Relaxed point defects in SiC (P63mc)

Each is one defect in a periodic cell, named by the atoms that it adds and removes. Nearby atoms may have rearranged, and its site needn't be the most stable one. Unless it was free, the lattice is the bulk crystal's, which may come from another functional.

One interstitial F atom (C152FSi152, atomic moments summing to 0.6 μB), relaxed in r2SCAN:
305
Lattice="10.7765 7.9995 0 -1.5395 13.3324 0 3.079 0 20.1367" pbc="T T T"
C 1.55 2.673 1.869
C 0.002 5.333 1.884
C 3.083 5.334 1.883
C 6.159 5.335 1.884
C 1.541 7.997 1.883
C 4.617 8.002 1.883
C 7.689 8.006 1.869
C 10.777 8 1.881
C 0.002 10.655 1.87
C 3.079 10.666 1.885
C 6.156 10.668 1.881
C 9.23 10.673 1.869
C 1.55 13.337 1.869
C 4.621 13.333 1.883
C 7.698 13.334 1.883
C 3.083 16.001 1.881
C 6.159 15.998 1.883
C 9.238 15.996 1.882
C 7.698 18.656 1.87
Si 1.544 4.444 2.51
Si 4.621 4.443 2.512
Si 0 7.109 2.512
Si 3.08 7.11 2.511
Si 6.158 7.113 2.51
Si 9.222 7.101 2.493
Si 1.539 9.773 2.511
Si 4.62 9.778 2.512
Si 7.698 9.778 2.512
Si 10.777 9.795 2.493
Si 0.016 12.433 2.493
Si 3.081 12.445 2.511
Si 6.16 12.443 2.511
Si 9.236 12.444 2.51
Si 1.542 15.11 2.512
Si 4.62 15.109 2.511
Si 7.698 15.11 2.511
Si 6.16 17.774 2.51
Si 9.237 17.775 2.512
C 9.164 7.071 4.336
C 10.781 9.866 4.336
C 0.079 12.404 4.336
C 4.622 4.447 4.399
C 1.551 4.459 4.398
C 0.002 7.109 4.399
C 3.082 7.112 4.398
C 6.145 7.115 4.398
C 1.548 9.762 4.398
C 4.618 9.779 4.399
C 7.695 9.784 4.394
C 3.096 12.444 4.398
C 6.161 12.447 4.398
C 9.23 12.46 4.398
C 1.549 15.116 4.394
C 4.621 15.109 4.398
C 7.697 15.113 4.398
C 6.152 17.765 4.398
C 9.239 17.771 4.395
Si 1.523 0.877 5.034
Si 3.082 3.551 5.033
Si 1.543 6.224 5.033
Si 4.615 6.222 5.034
Si 7.679 6.21 5.019
Si -0.003 8.886 5.033
Si 3.083 8.883 5.034
Si 6.162 8.892 5.034
Si 9.255 8.877 5.036
Si 1.558 11.54 5.018
Si 4.625 11.554 5.033
Si 7.698 11.552 5.033
Si 10.777 11.577 5.017
Si 3.077 14.22 5.033
Si 6.159 14.22 5.032
Si 9.234 14.225 5.033
Si 4.617 16.881 5.033
Si 7.701 16.888 5.033
Si 9.238 19.571 5.037
F 10.777 7.997 5.668
C 3.091 3.565 6.929
C 1.546 6.221 6.926
C 4.621 6.227 6.927
C 7.692 6.22 6.92
C 3.078 8.887 6.927
C 6.148 8.893 6.929
C 1.548 11.55 6.92
C 4.62 11.556 6.927
C 7.692 11.567 6.929
C 10.779 11.564 6.919
C 3.092 14.224 6.929
C 6.159 14.222 6.926
C 9.239 14.222 6.927
C 4.621 16.889 6.927
C 7.694 16.876 6.929
C 10.782 16.875 6.929
C 1.605 0.925 6.97
C 9.174 8.926 6.972
C 9.238 19.479 6.973
Si 3.112 1.798 7.581
Si 1.545 4.445 7.553
Si 4.626 4.453 7.556
Si 3.082 7.114 7.556
Si 6.162 7.118 7.554
Si 9.234 7.112 7.568
Si 1.539 9.779 7.554
Si 4.614 9.781 7.555
Si 7.671 9.8 7.582
Si 10.781 9.789 7.566
Si 0.01 12.443 7.567
Si 3.081 12.447 7.554
Si 9.24 12.446 7.553
Si 6.157 12.45 7.556
Si 4.627 15.115 7.556
Si 7.7 15.108 7.556
Si 10.782 15.106 7.555
Si 9.241 17.743 7.583
Si 6.163 17.78 7.554
C 1.543 4.444 9.442
C 4.625 4.448 9.443
C 3.081 7.111 9.442
C 6.159 7.114 9.443
C 1.539 9.775 9.443
C 4.615 9.78 9.444
C 3.079 12.446 9.443
C 6.156 12.446 9.444
C 9.237 12.443 9.443
C 4.622 15.113 9.444
C 7.699 15.106 9.444
C 10.778 15.104 9.444
C 6.161 17.777 9.442
C 3.095 1.786 9.463
C 9.234 7.109 9.455
C 7.683 9.787 9.464
C 10.778 9.781 9.454
C 9.238 17.758 9.465
C 10.781 20.441 9.454
Si 1.545 2.669 10.077
Si 4.628 2.673 10.082
Si 3.082 5.334 10.071
Si 6.163 5.337 10.072
Si 1.539 7.998 10.071
Si 4.619 8.003 10.071
Si 7.696 8.004 10.078
Si 10.778 8 10.075
Si 3.076 10.668 10.072
Si 6.15 10.672 10.083
Si 9.235 10.668 10.078
Si 1.543 13.336 10.078
Si 4.618 13.335 10.073
Si 7.698 13.331 10.073
Si 10.779 13.329 10.072
Si 6.162 16 10.073
Si 9.239 15.989 10.083
Si 7.701 18.663 10.078
Si 10.776 18.662 10.078
C 1.543 2.668 11.963
C 4.625 2.67 11.966
C 3.082 5.333 11.958
C 6.161 5.335 11.959
C 1.54 7.997 11.958
C 4.618 8.001 11.958
C 7.695 8.001 11.964
C 10.777 7.999 11.963
C 3.077 10.667 11.959
C 6.152 10.669 11.967
C 9.236 10.667 11.963
C 1.542 13.334 11.964
C 4.618 13.334 11.96
C 7.697 13.331 11.96
C 10.778 13.329 11.959
C 6.161 15.999 11.96
C 9.238 15.991 11.967
C 7.698 18.663 11.964
C 10.777 18.662 11.963
Si 3.082 3.556 12.588
Si 6.163 3.558 12.589
Si 1.541 6.219 12.585
Si 4.62 6.223 12.585
Si 7.7 6.223 12.588
Si 3.077 8.888 12.585
Si 6.156 8.89 12.589
Si 9.237 8.888 12.587
Si 12.316 8.888 12.588
Si 1.538 11.555 12.588
Si 4.614 11.557 12.589
Si 7.696 11.554 12.589
Si 10.777 11.552 12.588
Si 3.08 14.223 12.589
Si 6.158 14.221 12.586
Si 9.238 14.215 12.589
Si 7.699 16.886 12.589
Si 10.777 16.885 12.588
Si 9.238 19.553 12.588
C 3.081 3.556 14.473
C 6.161 3.556 14.474
C 1.541 6.22 14.471
C 4.62 6.222 14.471
C 7.698 6.222 14.474
C 3.078 8.887 14.471
C 6.156 8.889 14.474
C 9.236 8.888 14.473
C 12.317 8.888 14.473
C 1.539 11.554 14.473
C 4.616 11.555 14.474
C 7.695 11.554 14.474
C 10.777 11.553 14.473
C 3.08 14.222 14.474
C 6.159 14.221 14.472
C 9.238 14.218 14.474
C 7.699 16.886 14.474
C 10.777 16.884 14.473
C 9.238 19.553 14.473
Si 3.079 1.777 15.104
Si 4.62 4.444 15.104
Si 7.7 4.444 15.105
Si 3.079 7.109 15.102
Si 6.159 7.11 15.104
Si 9.238 7.11 15.104
Si 1.539 9.776 15.103
Si 4.616 9.777 15.104
Si 7.696 9.776 15.104
Si 10.776 9.775 15.103
Si 3.077 12.444 15.105
Si 6.156 12.443 15.104
Si 9.236 12.44 15.104
Si 12.316 12.441 15.103
Si 4.62 15.111 15.104
Si 7.698 15.108 15.104
Si 10.777 15.106 15.103
Si 9.238 17.775 15.104
Si 10.776 20.442 15.104
C 3.079 1.776 16.995
C 4.62 4.443 16.995
C 7.7 4.444 16.996
C 3.079 7.107 16.994
C 6.158 7.11 16.997
C 9.237 7.11 16.995
C 1.539 9.774 16.994
C 4.617 9.776 16.995
C 7.695 9.776 16.996
C 10.775 9.776 16.994
C 3.078 12.443 16.995
C 6.157 12.443 16.995
C 9.235 12.442 16.994
C 12.316 12.441 16.994
C 4.62 15.11 16.995
C 7.699 15.109 16.995
C 10.777 15.106 16.994
C 9.238 17.774 16.995
C 10.776 20.442 16.994
Si 3.08 3.554 17.619
Si 6.16 3.555 17.619
Si 4.619 6.22 17.62
Si 7.698 6.221 17.621
Si 10.777 6.22 17.619
Si 3.078 8.884 17.619
Si 6.156 8.888 17.621
Si 9.235 8.888 17.618
Si 12.316 8.887 17.619
Si 1.539 11.552 17.619
Si 4.618 11.554 17.62
Si 7.696 11.554 17.62
Si 10.775 11.554 17.618
Si 3.079 14.22 17.619
Si 6.159 14.221 17.619
Si 9.237 14.219 17.62
Si 12.317 14.218 17.619
Si 7.699 16.887 17.62
Si 10.777 16.884 17.618
C 3.08 3.555 19.503
C 6.162 3.557 19.503
C 4.62 6.22 19.507
C 7.699 6.223 19.507
C 10.777 6.221 19.503
C 3.079 8.883 19.502
C 6.157 8.888 19.507
C 9.233 8.89 19.502
C 12.315 8.889 19.502
C 4.619 11.554 19.504
C 7.696 11.555 19.506
C 10.774 11.556 19.501
C 3.08 14.221 19.503
C 6.162 14.222 19.502
C 9.238 14.221 19.505
C 12.317 14.219 19.505
C 7.7 16.889 19.506
C 10.777 16.883 19.502
C 12.316 19.552 19.502
Si 3.079 -0.001 20.134
Si 4.623 2.668 20.128
Si 3.08 5.331 20.133
Si 6.16 5.333 20.133
Si 9.239 5.334 20.134
Si 4.618 7.997 20.133
Si 7.697 8 20.133
Si 10.773 8.002 20.128
Si 3.078 10.66 20.128
Si 6.157 10.666 20.134
Si 9.236 10.667 20.132
Si 12.313 10.667 20.127
Si 4.622 13.334 20.128
Si 7.699 13.332 20.133
Si 10.776 13.332 20.133
Si 6.161 15.999 20.132
Si 9.238 15.997 20.133
Si 12.316 15.995 20.133
Si 10.777 18.66 20.128

One interstitial Cu atom (C152CuSi152, charge +1), relaxed in r2SCAN:
305
Lattice="10.7765 7.9995 0 -1.5395 13.3324 0 3.079 0 20.1367" pbc="T T T"
Si 0.002 5.336 -0.001
Si 3.082 5.337 -0.001
Si 6.16 5.336 0
Si 1.542 8.002 0
Si 4.621 8.002 0.001
Si 7.699 8.002 -0.001
Si 3.081 10.668 -0.001
Si 6.159 10.669 0
Si 4.621 13.335 0
Si 7.699 13.335 0
Si 3.082 16.002 -0.001
Si 6.161 16.001 0.001
Si 9.239 16 0
Si 7.699 18.667 -0.001
C 1.543 2.672 1.885
C 0.002 5.338 1.887
C 3.083 5.338 1.887
C 6.162 5.338 1.888
C 1.543 8.002 1.888
C 4.622 8.003 1.89
C 7.699 8.003 1.887
C 10.778 8.002 1.885
C 0.003 10.666 1.885
C 3.082 10.668 1.887
C 6.16 10.67 1.888
C 9.238 10.671 1.885
C 1.544 13.335 1.885
C 4.623 13.336 1.888
C 7.699 13.337 1.888
C 3.085 16.004 1.886
C 6.162 16.003 1.888
C 9.24 16.001 1.888
C 7.7 18.667 1.887
Si 1.543 4.452 2.506
Si 4.624 4.45 2.509
Si 0.004 7.115 2.513
Si 3.083 7.116 2.513
Si 6.162 7.115 2.513
Si 9.238 7.114 2.506
Si 1.543 9.779 2.509
Si 4.622 9.781 2.514
Si 7.699 9.782 2.509
Si 10.778 9.783 2.501
Si 0.004 12.444 2.501
Si 3.085 12.446 2.506
Si 6.162 12.448 2.513
Si 9.239 12.45 2.509
Si 1.546 15.116 2.502
Si 4.625 15.115 2.51
Si 7.701 15.114 2.513
Si 6.162 17.781 2.513
Si 9.24 17.778 2.509
C 1.545 4.454 4.395
C 4.626 4.452 4.399
C 0.004 7.117 4.403
C 3.085 7.116 4.403
C 6.163 7.117 4.403
C 9.238 7.114 4.395
C 1.544 9.778 4.398
C 4.623 9.781 4.403
C 7.699 9.784 4.399
C 10.777 9.785 4.393
C 0.004 12.444 4.393
C 3.087 12.446 4.395
C 6.164 12.448 4.404
C 9.239 12.452 4.398
C 1.548 15.118 4.393
C 4.627 15.116 4.399
C 7.701 15.116 4.403
C 6.161 17.781 4.403
C 9.24 17.778 4.399
Si 1.544 0.895 4.989
Si 3.086 3.572 5.013
Si 1.545 6.232 5.03
Si 4.625 6.229 5.032
Si 7.699 6.226 5.03
Si 0.004 8.894 5.031
Si 3.085 8.892 5.032
Si 6.161 8.894 5.032
Si 9.233 8.891 5.013
Si 1.553 11.554 5.012
Si 4.627 11.558 5.03
Si 7.703 11.561 5.031
Si 10.78 11.572 5.012
Si 3.093 14.223 5.013
Si 6.166 14.226 5.032
Si 9.241 14.23 5.032
Si 4.624 16.893 5.031
Si 7.7 16.892 5.032
Si 9.233 19.554 5.013
C 1.546 0.897 6.853
C 3.092 3.589 6.913
C 1.545 6.23 6.927
C 4.629 6.232 6.928
C 7.699 6.227 6.928
C 3.084 8.886 6.928
C 6.156 8.896 6.929
C 9.213 8.887 6.913
C 1.564 11.537 6.913
C 4.623 11.557 6.928
C 7.699 11.562 6.929
C 10.773 11.59 6.912
C 3.111 14.218 6.913
C 6.168 14.225 6.928
C 9.238 14.233 6.928
C 4.625 16.893 6.929
C 7.697 16.889 6.929
C 10.78 16.89 6.929
C 9.22 19.539 6.913
Si 3.166 1.831 7.481
Si 1.544 4.46 7.55
Si 9.232 7.111 7.55
Si 10.696 9.834 7.481
Si 0.006 12.349 7.48
Si 3.092 12.442 7.549
Si 4.638 4.465 7.556
Si 3.088 7.113 7.555
Si 6.163 7.12 7.555
Si 1.549 9.761 7.556
Si 4.618 9.779 7.555
Si 7.681 9.788 7.556
Si 6.16 12.45 7.555
Si 9.227 12.465 7.556
Si 4.642 15.118 7.556
Si 7.701 15.115 7.556
Si 10.78 15.113 7.555
Si 6.164 17.782 7.555
Si 9.234 17.762 7.556
Cu 1.536 0.887 8.831
C 1.545 4.481 9.44
C 4.634 4.457 9.445
C 3.087 7.115 9.444
C 6.159 7.118 9.444
C 9.212 7.101 9.44
C 1.545 9.766 9.445
C 4.62 9.777 9.444
C 7.687 9.787 9.445
C 3.109 12.43 9.44
C 6.164 12.45 9.444
C 9.233 12.458 9.445
C 4.633 15.116 9.444
C 7.701 15.115 9.445
C 10.777 15.115 9.444
C 6.162 17.778 9.444
C 9.236 17.77 9.445
C 3.149 1.82 9.468
C 10.712 9.826 9.47
C 10.783 20.365 9.472
Si 4.658 2.691 10.087
Si 1.541 2.771 10.144
Si 3.097 5.348 10.076
Si 6.17 5.344 10.075
Si 1.545 7.991 10.076
Si 4.621 8.002 10.074
Si 7.682 8.011 10.076
Si 10.691 7.952 10.148
Si 3.085 10.649 10.076
Si 6.149 10.674 10.075
Si 9.202 10.693 10.089
Si 1.629 13.284 10.144
Si 4.637 13.34 10.076
Si 7.695 13.342 10.077
Si 10.768 13.348 10.077
Si 6.168 16.004 10.076
Si 9.237 15.996 10.077
Si 10.78 18.624 10.088
Si 7.696 18.653 10.077
C 1.542 2.678 11.993
C 4.631 2.676 11.969
C 3.086 5.336 11.961
C 6.167 5.34 11.961
C 1.542 7.994 11.962
C 4.621 8.002 11.96
C 7.696 8.007 11.962
C 10.771 7.998 11.995
C 3.079 10.663 11.962
C 6.153 10.672 11.962
C 9.228 10.675 11.97
C 1.549 13.33 11.993
C 4.621 13.338 11.962
C 7.696 13.337 11.963
C 10.776 13.335 11.962
C 6.164 16.004 11.962
C 9.239 15.998 11.963
C 7.701 18.666 11.962
C 10.778 18.655 11.97
Si 3.094 3.566 12.605
Si 6.17 3.564 12.597
Si 1.542 6.219 12.593
Si 4.626 6.226 12.592
Si 7.703 6.227 12.592
Si 3.08 8.884 12.593
Si 6.155 8.894 12.593
Si 9.224 8.899 12.606
Si 12.318 8.891 12.602
Si 1.541 11.54 12.605
Si 4.615 11.558 12.592
Si 7.687 11.563 12.598
Si 10.764 11.564 12.606
Si 3.093 14.232 12.605
Si 6.16 14.227 12.595
Si 9.235 14.222 12.595
Si 7.702 16.887 12.596
Si 10.779 16.877 12.599
Si 9.239 19.54 12.606
C 3.084 3.559 14.481
C 6.163 3.56 14.479
C 1.541 6.22 14.476
C 4.622 6.223 14.476
C 7.7 6.225 14.476
C 3.079 8.886 14.476
C 6.157 8.891 14.476
C 9.233 8.892 14.482
C 12.316 8.889 14.478
C 1.54 11.55 14.481
C 4.616 11.557 14.475
C 7.693 11.558 14.48
C 10.773 11.557 14.482
C 3.083 14.225 14.481
C 6.158 14.224 14.478
C 9.236 14.221 14.479
C 7.7 16.888 14.479
C 10.778 16.883 14.48
C 9.238 19.55 14.482
Si 3.081 1.78 15.112
Si 4.623 4.447 15.113
Si 7.701 4.447 15.112
Si 3.08 7.108 15.11
Si 6.16 7.113 15.11
Si 9.237 7.112 15.112
Si 1.54 9.772 15.114
Si 4.616 9.778 15.11
Si 7.693 9.781 15.114
Si 10.774 9.779 15.113
Si 3.078 12.444 15.11
Si 6.154 12.446 15.111
Si 9.232 12.445 15.115
Si 12.317 12.443 15.111
Si 4.621 15.114 15.114
Si 7.697 15.111 15.112
Si 10.777 15.106 15.112
Si 9.239 17.772 15.115
Si 10.777 20.441 15.113
C 3.079 1.779 16.999
C 4.621 4.447 17.001
C 7.7 4.447 17.001
C 3.08 7.11 17
C 6.16 7.113 17
C 9.238 7.112 17
C 1.541 9.776 17.002
C 4.619 9.778 17
C 7.697 9.779 17.002
C 10.777 9.778 17.001
C 3.079 12.444 16.998
C 6.158 12.446 17
C 9.236 12.444 17.003
C 12.317 12.444 17
C 4.621 15.113 17.002
C 7.699 15.111 17.002
C 10.778 15.109 17.001
C 9.239 17.776 17.003
C 10.777 20.444 17
Si 3.081 3.557 17.625
Si 6.161 3.558 17.626
Si 4.621 6.224 17.626
Si 7.699 6.224 17.626
Si 10.777 6.222 17.626
Si 3.08 8.888 17.626
Si 6.158 8.89 17.626
Si 9.237 8.89 17.626
Si 12.317 8.889 17.626
Si 1.541 11.555 17.624
Si 4.619 11.557 17.625
Si 7.697 11.557 17.627
Si 10.777 11.556 17.626
Si 3.08 14.223 17.623
Si 6.159 14.223 17.626
Si 9.238 14.222 17.627
Si 12.317 14.221 17.626
Si 7.699 16.889 17.627
Si 10.778 16.887 17.627
C 3.08 3.558 19.51
C 6.16 3.559 19.511
C 4.62 6.225 19.511
C 7.7 6.225 19.511
C 10.778 6.223 19.51
C 3.081 8.889 19.511
C 6.16 8.89 19.512
C 9.238 8.891 19.511
C 12.317 8.89 19.51
C 4.62 11.556 19.51
C 7.699 11.557 19.512
C 10.777 11.557 19.511
C 3.08 14.224 19.508
C 6.16 14.224 19.511
C 9.239 14.223 19.512
C 12.317 14.223 19.511
C 7.7 16.89 19.512
C 10.778 16.889 19.512
C 12.317 19.555 19.509
Si 3.081 0.002 20.132
Si 4.621 2.669 20.133
Si 3.081 10.667 20.134
Si 12.318 10.669 20.134
Si 4.62 13.335 20.133

One interstitial Mg atom (C72MgSi72, charge +2), loosely relaxed in r2SCAN:
145
Lattice="9.237 0 0 4.6185 7.9995 0 0 0 20.1367" pbc="T T T"
C 4.624 2.663 1.842
C 1.547 2.665 1.889
C 7.701 2.665 1.888
C 3.085 5.328 1.889
C 6.164 5.327 1.888
C 9.243 5.33 1.892
C 4.625 7.996 1.887
C 7.705 7.995 1.889
C 10.781 7.996 1.888
Si 3.102 1.785 2.454
Si 6.152 1.785 2.454
Si 9.245 1.777 2.484
Si 4.627 4.426 2.455
Si 7.709 4.445 2.502
Si 10.783 4.445 2.503
Si 6.166 7.11 2.485
Si 9.247 7.107 2.503
Si 12.327 7.112 2.487
C 3.15 1.814 4.354
C 6.108 1.818 4.353
C 9.251 1.772 4.413
C 4.632 4.372 4.354
C 7.707 4.445 4.407
C 10.794 4.447 4.407
C 6.163 7.117 4.414
C 9.251 7.117 4.407
C 12.341 7.121 4.417
Si 1.692 0.974 4.924
Si 7.574 0.982 4.921
Si 4.639 6.06 4.922
Si 4.633 0.889 5.035
Si 3.089 3.562 5.036
Si 6.18 3.564 5.037
Si 9.254 3.573 5.045
Si 7.725 6.222 5.046
Si 10.785 6.224 5.046
Mg 0.016 0.004 6.03
C 1.579 0.91 6.932
C 4.636 0.898 6.927
C 7.691 0.913 6.932
C 3.098 3.562 6.927
C 6.176 3.562 6.927
C 9.256 3.586 6.938
C 4.64 6.198 6.934
C 7.734 6.219 6.939
C 10.779 6.221 6.939
Si 3.112 1.793 7.583
Si 6.154 1.792 7.583
Si 9.251 1.877 7.642
Si 4.633 4.427 7.584
Si 7.711 4.448 7.581
Si 10.795 4.449 7.581
Si 6.253 7.069 7.643
Si 9.253 7.119 7.58
Si 12.255 7.07 7.645
C 3.092 1.781 9.454
C 6.17 1.781 9.454
C 9.25 1.787 9.479
C 4.632 4.446 9.455
C 7.709 4.447 9.454
C 10.792 4.446 9.455
C 6.176 7.11 9.48
C 9.251 7.116 9.454
C 12.326 7.111 9.481
Si 0.011 0.001 10.104
Si 3.1 0.005 10.107
Si 6.159 0.005 10.107
Si 1.558 2.673 10.106
Si 4.628 2.667 10.1
Si 7.698 2.673 10.105
Si 3.089 5.322 10.107
Si 6.169 5.323 10.107
Si 9.248 5.334 10.094
C 1.548 2.664 11.974
C 4.625 2.663 11.972
C 7.702 2.664 11.973
C 3.086 5.328 11.975
C 6.164 5.327 11.975
C 9.244 5.33 11.968
C 4.625 7.997 11.972
C 7.706 7.998 11.974
C 10.782 7.998 11.975
Si 1.544 0.883 12.605
Si 4.622 0.884 12.609
Si 7.701 0.884 12.605
Si 3.084 3.549 12.608
Si 6.16 3.548 12.608
Si 9.241 3.55 12.603
Si 4.622 6.215 12.605
Si 7.702 6.215 12.603
Si 10.779 6.215 12.603
C 1.539 0.879 14.481
C 4.619 0.88 14.484
C 7.697 0.879 14.481
C 3.079 3.546 14.484
C 6.157 3.546 14.483
C 9.236 3.546 14.479
C 4.618 6.212 14.481
C 7.697 6.212 14.479
C 10.776 6.213 14.48
Si 3.076 1.765 15.112
Si 6.155 1.766 15.112
Si 9.234 1.765 15.111
Si 4.615 4.433 15.112
Si 7.695 4.432 15.109
Si 10.772 4.433 15.109
Si 6.155 7.098 15.111
Si 9.234 7.097 15.109
Si 12.313 7.099 15.111
C 3.072 1.762 17.002
C 6.152 1.763 17.002
C 9.231 1.763 17.001
C 4.611 4.429 17.002
C 7.692 4.429 16.999
C 10.769 4.429 16.999
C 6.152 7.095 17.002
C 9.23 7.094 16.999
C 12.309 7.095 17.002
Si 1.536 0.876 17.617
Si 4.615 0.873 17.613
Si 7.694 0.876 17.616
Si 3.072 3.544 17.614
Si 6.156 3.545 17.614
Si 9.233 3.543 17.615
Si 4.615 6.209 17.617
Si 7.694 6.208 17.615
Si 10.772 6.208 17.616
C 1.539 0.878 19.512
C 4.617 0.875 19.504
C 7.695 0.879 19.511
C 3.074 3.546 19.506
C 6.159 3.546 19.505
C 9.236 3.547 19.51
C 4.617 6.211 19.512
C 7.698 6.21 19.51
C 10.774 6.211 19.51
Si 1.538 2.66 20.119
Si 4.62 2.658 20.094
Si 7.701 2.66 20.118
Si 3.078 5.326 20.119
Si 6.162 5.327 20.118
Si 9.239 5.325 20.126
Si 4.62 7.993 20.119
Si 7.7 7.989 20.119
Si 10.777 7.989 20.119

One interstitial Mg atom (C72MgSi72, charge -2), relaxed in r2SCAN:
145
Lattice="9.237 0 0 4.6185 7.9995 0 0 0 20.1367" pbc="T T T"
Si 4.614 2.653 0.002
Si 7.682 2.654 -0.001
Si 6.149 5.308 -0.002
Si 9.235 5.322 0.006
Si 12.306 5.323 0.005
Si 10.771 7.98 0.006
Mg 1.543 0.888 1.254
C 6.162 0.001 1.891
C 4.649 2.683 1.888
C 7.673 2.684 1.887
C 10.779 2.719 1.916
C 3.084 5.333 1.89
C 6.163 5.298 1.888
C 9.24 5.333 1.891
C 7.744 7.971 1.916
C 13.819 7.973 1.911
Si 6.165 1.777 2.519
Si 4.62 4.452 2.519
Si 7.713 4.453 2.521
Si 10.785 4.481 2.53
Si 9.271 7.101 2.531
Si 12.299 7.102 2.528
Si 3.199 1.85 2.618
Si 9.135 1.856 2.614
Si 6.173 6.982 2.615
C 6.179 1.802 4.413
C 4.64 4.468 4.413
C 7.718 4.467 4.415
C 10.799 4.472 4.42
C 9.262 7.133 4.421
C 12.335 7.134 4.418
C 3.111 1.808 4.457
C 9.249 1.809 4.453
C 6.181 7.122 4.454
Si 1.564 0.917 5.043
Si 6.182 3.583 5.038
Si 10.802 6.251 5.046
Si 4.655 0.91 5.052
Si 7.711 0.911 5.05
Si 3.104 3.597 5.052
Si 9.261 3.597 5.052
Si 4.633 6.243 5.05
Si 7.734 6.242 5.052
C 1.571 0.927 6.936
C 4.654 0.925 6.945
C 7.726 0.925 6.942
C 3.111 3.598 6.944
C 6.19 3.593 6.938
C 9.269 3.598 6.944
C 4.647 6.258 6.943
C 7.733 6.258 6.944
C 10.808 6.26 6.943
Si 3.107 1.812 7.56
Si 6.186 1.812 7.565
Si 9.264 1.812 7.559
Si 4.647 4.478 7.565
Si 7.724 4.478 7.566
Si 10.804 4.481 7.567
Si 6.186 7.144 7.56
Si 9.266 7.144 7.567
Si 12.342 7.144 7.565
C 3.097 1.803 9.444
C 6.176 1.803 9.448
C 9.255 1.803 9.443
C 4.637 4.468 9.448
C 7.715 4.469 9.449
C 10.795 4.47 9.449
C 6.176 7.136 9.444
C 9.256 7.136 9.45
C 12.334 7.135 9.448
Si 0.015 0.021 10.069
Si 3.093 0.021 10.07
Si 6.173 0.02 10.073
Si 1.554 2.686 10.07
Si 4.632 2.686 10.071
Si 7.713 2.686 10.071
Si 3.094 5.353 10.073
Si 6.172 5.354 10.071
Si 9.251 5.353 10.073
C 0.006 0.006 11.953
C 3.084 0.007 11.953
C 6.163 0.005 11.955
C 1.546 2.672 11.953
C 4.623 2.671 11.954
C 7.703 2.672 11.954
C 3.084 5.338 11.955
C 6.163 5.339 11.954
C 9.242 5.339 11.955
Si 1.541 0.89 12.575
Si 4.62 0.888 12.576
Si 7.7 0.888 12.574
Si 3.081 3.555 12.576
Si 6.159 3.555 12.573
Si 9.239 3.555 12.575
Si 4.62 6.223 12.574
Si 7.699 6.223 12.575
Si 10.778 6.222 12.576
C 1.532 0.874 14.461
C 4.612 0.872 14.46
C 7.689 0.873 14.458
C 3.071 3.54 14.46
C 6.15 3.54 14.454
C 9.23 3.541 14.459
C 4.61 6.206 14.458
C 7.691 6.207 14.459
C 10.769 6.206 14.461
Si 3.07 1.758 15.088
Si 6.147 1.76 15.087
Si 9.223 1.758 15.087
Si 4.61 4.423 15.087
Si 7.684 4.423 15.085
Si 10.765 4.425 15.092
Si 6.147 7.088 15.087
Si 9.227 7.089 15.093
Si 12.305 7.09 15.092
C 3.063 1.748 16.98
C 9.214 1.748 16.977
C 6.137 1.75 16.973
C 4.603 4.409 16.972
C 7.672 4.41 16.97
C 10.756 4.414 16.984
C 6.139 7.075 16.976
C 9.218 7.078 16.984
C 12.296 7.078 16.983
Si 1.522 0.86 17.582
Si 4.609 0.864 17.603
Si 7.674 0.865 17.601
Si 3.069 3.533 17.601
Si 6.141 3.526 17.618
Si 9.211 3.533 17.599
Si 4.603 6.185 17.601
Si 7.681 6.184 17.6
Si 10.761 6.194 17.621
C 1.524 0.864 19.447
C 4.636 0.878 19.484
C 7.656 0.881 19.481
C 6.144 3.532 19.502
C 3.091 3.559 19.482
C 9.197 3.559 19.479
C 4.604 6.168 19.481
C 7.691 6.166 19.48
C 10.765 6.203 19.504
Si 10.765 2.795 20.039
Si 7.807 7.91 20.043
Si 13.733 7.916 20.041
